Relaxed structures: R-3 CaSnO3(0001) on P42/mnm MgF2(101)

2 cells of CaSnO3(0001) on 2 of MgF2(101), with [1-210] along [10-1]; the film is strained by −0.2% and −3.8% in the plane and +1.8% along its normal. The learned potential PET-MAD placed the film on the substrate, for up to three pairs of terminations. DFT then relaxed up to 6 Å on each side of the interface, with the rest of the substrate held and the rest of the film rigid, and the same atoms of each slab alone.

The interface (16 Ca, 64 F, 32 Mg, 48 O and 16 Sn atoms), relaxed in r2SCAN+rVV10:
176
Lattice="0 5.495 0 -9.1727 0 0 0 0 53.76" pbc="T T F"
F -8.264 2.258 6.653
F -3.678 2.258 6.653
F -7.792 5.004 6.651
F -3.205 5.004 6.651
Mg -9.043 0.723 7.44
Mg -4.457 0.723 7.44
Mg -7.01 3.471 7.439
Mg -2.424 3.471 7.439
F -5.986 1.837 8.106
F -1.399 1.837 8.106
F -5.483 4.585 8.107
F -0.896 4.585 8.107
F -8.271 0.598 9.23
F -3.684 0.598 9.23
F -7.782 3.345 9.23
F -3.196 3.345 9.23
Mg -6.859 1.75 9.94
Mg -2.273 1.75 9.94
Mg -4.607 4.497 9.94
Mg -0.021 4.497 9.94
F -5.982 0.156 10.705
F -1.395 0.156 10.705
F -5.484 2.903 10.705
F -0.897 2.903 10.705
F -7.784 1.682 11.715
F -3.198 1.682 11.715
F -8.268 4.429 11.715
F -3.682 4.429 11.715
Mg -6.88 0.093 12.48
Mg -2.293 0.093 12.48
Mg -4.586 2.84 12.48
Mg 0 2.84 12.48
F -5.491 1.252 13.245
F -0.905 1.252 13.245
F -5.975 3.999 13.245
F -1.388 3.999 13.245
F -7.784 0.015 14.241
F -3.198 0.015 14.241
F -8.268 2.762 14.241
F -3.682 2.762 14.241
Mg -4.586 1.173 15.006
Mg 0 1.173 15.006
Mg -6.88 3.921 15.006
Mg -2.293 3.921 15.006
F -5.975 2.332 15.771
F -1.388 2.332 15.771
F -5.491 5.08 15.771
F -0.905 5.08 15.771
F -8.268 1.095 16.767
F -3.682 1.095 16.767
F -7.784 3.842 16.767
F -3.198 3.842 16.767
Mg -6.88 2.254 17.532
Mg -2.293 2.254 17.532
Mg -4.586 5.001 17.532
Mg 0 5.001 17.532
F -5.975 0.665 18.297
F -1.388 0.665 18.297
F -5.491 3.413 18.297
F -0.905 3.413 18.297
F -7.784 2.175 19.294
F -3.198 2.175 19.294
F -8.268 4.923 19.294
F -3.682 4.923 19.294
Mg -6.88 0.587 20.058
Mg -2.293 0.587 20.058
Mg -4.586 3.334 20.058
Mg 0 3.334 20.058
F -5.462 1.727 20.839
F -0.897 1.742 20.81
F -5.985 4.487 20.806
F -1.412 4.476 20.842
F -7.766 0.543 21.837
F -8.29 3.288 21.84
F -3.166 0.535 21.868
F -3.706 3.286 21.865
Mg -0.025 1.687 22.572
Mg -6.86 4.438 22.563
Mg -4.55 1.674 22.651
Mg -2.318 4.417 22.659
F -5.437 0.049 23.35
F -0.87 0.065 23.309
F -6.001 2.819 23.294
F -1.444 2.791 23.369
F -8.318 1.66 24.369
F -7.729 4.41 24.362
F -3.69 1.58 24.521
F -3.184 4.328 24.531
Mg -6.89 2.769 25.034
Mg -9.151 0.016 25.057
Mg -2.177 2.677 25.236
Mg -4.705 5.43 25.202
F -6.017 1.246 25.759
F -5.548 3.847 25.844
F -0.852 3.983 25.773
F -1.331 1.086 25.855
Ca -5.392 2.358 27.735
Ca -1.537 5.09 27.739
O -3.213 1.043 28.148
O -3.698 3.744 28.152
O -5.902 0.293 28.34
O -8.752 0.424 28.326
O -1.133 3.007 28.335
O -7.33 3.244 28.325
Sn -8.766 2.215 29.32
Sn -4.271 5.268 29.374
Sn -7.337 4.977 29.508
Sn -2.68 2.514 29.564
O -4.138 1.452 30.595
O -1.176 1.655 30.64
O -2.851 4.316 30.588
O -5.651 4.398 30.633
O -7.592 1.197 30.684
O -8.591 3.85 30.671
Ca -5.876 2.385 31.646
Ca -1.046 5.133 31.632
Ca -8.886 2.352 32.492
Ca -4.25 5.11 32.489
O -8.933 0.321 33.472
O -2.499 0.613 33.476
O -5.941 0.782 33.468
O -4.347 3.068 33.472
O -7.085 3.36 33.476
O -1.355 3.53 33.468
Sn -2.713 2.388 34.473
Sn -7.3 5.136 34.473
Sn -5.803 2.393 34.831
Sn -1.217 5.14 34.831
O -7.161 1.252 35.835
O -1.431 1.42 35.828
O -4.17 1.712 35.832
O -2.575 4 35.835
O -6.018 4.168 35.828
O -8.757 4.46 35.832
Ca -8.827 2.407 36.816
Ca -4.241 5.155 36.816
Ca -2.747 2.374 37.666
Ca -7.333 5.121 37.666
O -2.818 0.321 38.65
O -8.999 0.782 38.646
O -7.404 3.068 38.65
O -4.413 3.53 38.646
O -5.557 0.613 38.654
O -0.97 3.36 38.654
Sn -5.771 2.388 39.651
Sn -1.184 5.136 39.651
Sn -8.861 2.393 40.009
Sn -4.274 5.14 40.009
O -1.046 1.252 41.013
O -4.489 1.42 41.006
O -7.228 1.712 41.01
O -5.633 4 41.013
O -9.075 4.168 41.006
O -2.642 4.46 41.01
Ca -2.712 2.407 41.993
Ca -7.298 5.155 41.993
Ca -5.813 2.392 42.839
Ca -1.227 5.14 42.839
O -5.859 0.351 43.82
O -8.639 0.664 43.828
O -2.907 0.78 43.827
O -1.273 3.098 43.82
O -4.052 3.412 43.828
O -7.493 3.528 43.827
Sn -8.844 2.421 44.92
Sn -4.258 5.169 44.92
Sn -2.76 2.426 45.12
Sn -7.346 5.173 45.12
O -4.11 1.342 46.179
O -7.533 1.412 46.176
O -1.173 1.732 46.168
O -8.696 4.09 46.179
O -2.946 4.16 46.176
O -5.759 4.48 46.168
Ca -5.804 2.46 46.916
Ca -1.218 5.207 46.916

The strained slab of R-3 CaSnO3(0001) alone (16 Ca, 48 O and 16 Sn atoms), relaxed in r2SCAN+rVV10:
80
Lattice="0 5.495 0 -9.1727 0 0 0 0 33.6" pbc="T T F"
Ca -5.751 2.374 7.165
Ca -1.168 5.121 7.165
O -5.793 0.339 7.859
O -8.601 0.68 7.857
O -2.872 0.752 7.851
O -1.205 3.086 7.859
O -4.012 3.431 7.857
O -7.455 3.496 7.853
Sn -8.795 2.409 8.92
Sn -4.209 5.159 8.919
Sn -2.709 2.415 9.113
Sn -7.295 5.161 9.113
O -4.068 1.316 10.204
O -7.494 1.424 10.204
O -1.111 1.733 10.212
O -8.653 4.061 10.204
O -2.907 4.174 10.202
O -5.696 4.48 10.211
Ca -5.742 2.444 11.208
Ca -1.155 5.192 11.208
Ca -8.843 2.425 12.054
Ca -4.256 5.172 12.053
O -8.916 0.382 13.031
O -2.482 0.674 13.035
O -5.924 0.844 13.027
O -4.33 3.129 13.031
O -7.068 3.421 13.035
O -1.338 3.591 13.027
Sn -2.696 2.449 14.031
Sn -7.282 5.197 14.031
Sn -5.786 2.454 14.39
Sn -1.2 5.202 14.39
O -7.144 1.313 15.393
O -1.414 1.482 15.387
O -4.153 1.774 15.391
O -2.558 4.061 15.393
O -6.001 4.229 15.387
O -8.739 4.521 15.391
Ca -8.81 2.469 16.374
Ca -4.223 5.216 16.374
Ca -2.729 2.435 17.225
Ca -7.316 5.183 17.225
O -2.801 0.382 18.208
O -5.54 0.674 18.213
O -8.982 0.844 18.204
O -7.387 3.129 18.208
O -0.953 3.421 18.213
O -4.396 3.591 18.204
Sn -5.754 2.449 19.209
Sn -1.167 5.197 19.209
Sn -8.844 2.454 19.567
Sn -4.257 5.202 19.567
O -1.029 1.313 20.571
O -4.472 1.482 20.565
O -7.211 1.774 20.569
O -5.615 4.061 20.571
O -9.058 4.229 20.565
O -2.624 4.521 20.569
Ca -2.695 2.469 21.552
Ca -7.281 5.216 21.552
Ca -5.796 2.454 22.398
Ca -1.21 5.201 22.398
O -5.842 0.412 23.379
O -8.621 0.725 23.386
O -2.89 0.842 23.385
O -1.256 3.159 23.379
O -4.035 3.473 23.386
O -7.476 3.589 23.385
Sn -8.827 2.482 24.478
Sn -4.241 5.23 24.478
Sn -2.743 2.487 24.679
Sn -7.329 5.235 24.679
O -4.093 1.403 25.738
O -7.516 1.474 25.734
O -1.155 1.794 25.727
O -8.679 4.151 25.738
O -2.929 4.221 25.734
O -5.742 4.541 25.727
Ca -5.787 2.521 26.475
Ca -1.201 5.268 26.475
